SiBiS3 (P-31m)

This crystal was modelled from SiBiTe3 (P-31m; itself a constructed crystal) by replacing Te by S.

Method
The geometry is from HSE06+D3 (VASP, 450 eV cutoff) under symmetry constraints. Values from r2SCAN+D3(BJ) (our DFT code) and the machine-learned potential PET-OMAD-S+D3(BJ) follow a separate relaxation.

Computing times, on virtual CPUs of a shared AMD EPYC server
Method | k-points | One run
HSE06+D3 (VASP) | 2×2×2 | not given
r2SCAN+D3(BJ) (our DFT code) | 4×4×4 | 27 s on 1 CPU
TASK (VASP) | 4×4×4 | not given
r2SCAN+rVV10 (VASP) | 4×4×4 | not given
LC-ωPBE (our DFT code) | 2×2×2 | 31 s on 1 CPU
PET-OMAD-S+D3(BJ) | n/a | under 1 s on 1 CPU
One run is the wall time to compute the 10-atom cell from scratch, at fixed geometry with those k-points, plus any analysis of its bands, orbitals and charges, which differs between methods. Semilocal runs correct the energies, forces and stresses of HSE06+D3 (VASP) for a coarse k-mesh, and a single run's time leaves them out.

Spin-orbit coupling is left out of the properties listed below, though the crystal holds Bi. The formation energy's elemental references include the S8 molecule. HSE06+D3 (VASP): In tests on layered crystals, this functional mostly had a layer's own lattice within 1%, but put the layers 2 to 3% too far apart. The HSE06+D3 k-mesh is coarse, which can put its gap about 0.1 eV off.

Structure
{"space_group": "P-31m (No. 162)", "abc_angstrom": [6.514, 6.514, 6.797], "angles": [90, 90, 120], "sites": [["Si", "2e", 0, 0, 0.1667], ["S", "6k", 0, 0.3134, 0.2587], ["Bi", "2c", 0.3333, 0.6667, 0]]}

Stability
At 0 K, HSE06+D3 finds no imaginary vibration at the zone centre.

Properties
Band gap (eV): HSE06+D3 gives 1.51, r2SCAN+D3(BJ) gives 1.00
Formation energy (eV/atom): r2SCAN+D3(BJ) gives −0.621, PET-OMAD-S+D3(BJ) gives −0.612
Volume per atom (Å³): HSE06+D3 gives 24.98, r2SCAN+D3(BJ) gives 24.41, PET-OMAD-S+D3(BJ) gives 22.40
Bulk modulus (GPa): PET-OMAD-S+D3(BJ) gives 34
Harmonic-mean electron mass (m_e): r2SCAN+D3(BJ) gives 0.447

In HSE06+D3 the gap is indirect; the valence edge is mainly S p. LC-ωPBE typically makes a semiconductor's gap 4.5 eV too wide. The hybrid LC-ωPBE in our DFT code disagrees on the band gap, giving 5.50 eV. Local-orbital LDA in the program CP2K disagrees on the band gap, giving 0.40 eV.